Relaxed crystal structures

Cd3PCl3 (P-3m1), relaxed in PBE:
{"group": "P-3m1", "cell": {"a": 7.782, "c": 7.24}, "sites": [["Cd", "1a", 0, 0, 0], ["Cd", "2d", "1/3", "2/3", -0.015], ["Cd", "3f", 0.5, 0, 0.5], ["P", "2d", "1/3", "2/3", 0.6418], ["Cl", "6i", 0.1713, 0.8287, 0.1907]]}

Cs2CdCl4 (I4/mmm), relaxed in PBE:
{"group": "I4/mmm", "cell": {"a": 5.38, "c": 17.106}, "sites": [["Cd", "2a", 0, 0, 0], ["Cs", "4e", 0, 0, 0.3591], ["Cl", "4c", 0, 0.5, 0], ["Cl", "4e", 0, 0, 0.1527]]}

Cs3CdCl5 (I4/mcm), relaxed in PBE:
{"group": "I4/mcm", "cell": {"a": 9.433, "c": 15.56}, "sites": [["Cs", "4a", 0, 0, 0.25], ["Cs", "8h", 0.6651, 0.1651, 0], ["Cd", "4b", 0, 0.5, 0.25], ["Cl", "4c", 0, 0, 0], ["Cl", "16l", 0.1464, 0.6464, 0.1515]]}

Cs2CdCl4 (P21/m), relaxed in PBE:
{"group": "P2_1/m", "cell": {"a": 7.894, "b": 7.727, "c": 9.793, "beta": 108.86}, "sites": [["Cs", "2e", 0.7064, 0.25, 0.0485], ["Cs", "2e", 0.781, 0.25, 0.5701], ["Cd", "2e", 0.2693, 0.25, 0.2045], ["Cl", "2e", 0.0996, 0.25, 0.9417], ["Cl", "2e", 0.0757, 0.25, 0.3602], ["Cl", "4f", 0.4841, 1.002, 0.2632]]}

Cs2CdCl4 (Fd-3m), relaxed in PBE:
{"group": "Fd-3m", "origin": 2, "cell": {"a": 13.171}, "sites": [["Cd", "8a", 0.125, 0.125, 0.125], ["Cs", "16d", 0.5, 0.5, 0.5], ["Cl", "32e", 0.2356, 0.2356, 0.2356]]}

Cs2CdCl4 (Fddd), relaxed in PBE:
{"group": "Fddd", "origin": 2, "cell": {"a": 9.149, "b": 18.531, "c": 14.504}, "sites": [["Cd", "8a", 0.125, 0.125, 0.125], ["Cs", "16g", 0.125, 0.125, 0.437], ["Cl", "32h", -0.0352, 0.0549, 0.2324]]}

Cs3Cd2Cl7 (I4/mmm), relaxed in PBE:
{"group": "I4/mmm", "cell": {"a": 5.36, "c": 27.664}, "sites": [["Cs", "2b", 0, 0, 0.5], ["Cs", "4e", 0, 0, 0.3188], ["Cd", "4e", 0, 0, 0.0969], ["Cl", "2a", 0, 0, 0], ["Cl", "8g", 0, 0.5, 0.0941], ["Cl", "4e", 0, 0, 0.1908]]}

Cs2CdCl4 (C2/m), relaxed in PBE:
{"group": "C2/m", "cell": {"a": 16.285, "b": 7.776, "c": 9.848, "beta": 115.54}, "sites": [["Cd", "4i", 0.177, 0, 0.2237], ["Cs", "4i", 0.5299, 0, 0.249], ["Cs", "4i", 0.8416, 0, 0.2294], ["Cl", "4i", 0.3472, 0, 0.3619], ["Cl", "4i", 0.0878, 0, 0.3746], ["Cl", "8j", 0.138, 0.2608, 0.0595]]}

CdBrCl (R3m), relaxed in PBE:
{"group": "R3m", "cell": {"a": 3.989, "c": 20.958}, "sites": [["Cd", "3a", 0, 0, 0], ["Cl", "3a", 0, 0, 0.2662], ["Br", "3a", 0, 0, 0.7426]]}

Cs2CdCl4 (Cmcm), relaxed in PBE:
{"group": "Cmcm", "cell": {"a": 8.335, "b": 13.576, "c": 10.819}, "sites": [["Cd", "4c", 0, 0.3538, 0.25], ["Cs", "4c", 0, 0.6841, 0.25], ["Cs", "4a", 0, 0, 0], ["Cl", "8g", 0.2392, 0.4665, 0.25], ["Cl", "8f", 0, 0.2504, 0.0614]]}
